Relaxed surfaces of Au2AgK2 (Immm)

Miller indices refer to the conventional cell with roughly a = 5.0 Å, b = 5.5 Å, c = 10.0 Å. A slab's termination, or an adsorbate's site, needn't be the most stable one. Unless it was free, the lattice is the bulk crystal's, which may come from another functional.

A (001) slab (3 Ag, 6 Au and 6 K atoms), relaxed in PBEsol:
15
Lattice="4.8276 0 0 0 5.4668 0 0 0 29.6836" pbc="T T F"
K 0 0 7.892
Au 2.414 1.356 9.762
Ag 0 2.733 9.821
Au 2.414 4.111 9.762
K 0 0 11.789
K 2.414 2.733 12.841
Ag 2.414 0 14.842
Au 0 1.383 14.842
Au 0 4.084 14.842
K 2.414 2.733 16.842
K 0 0 17.895
Au 2.414 1.356 19.921
Ag 0 2.733 19.863
Au 2.414 4.111 19.921
K 0 0 21.791
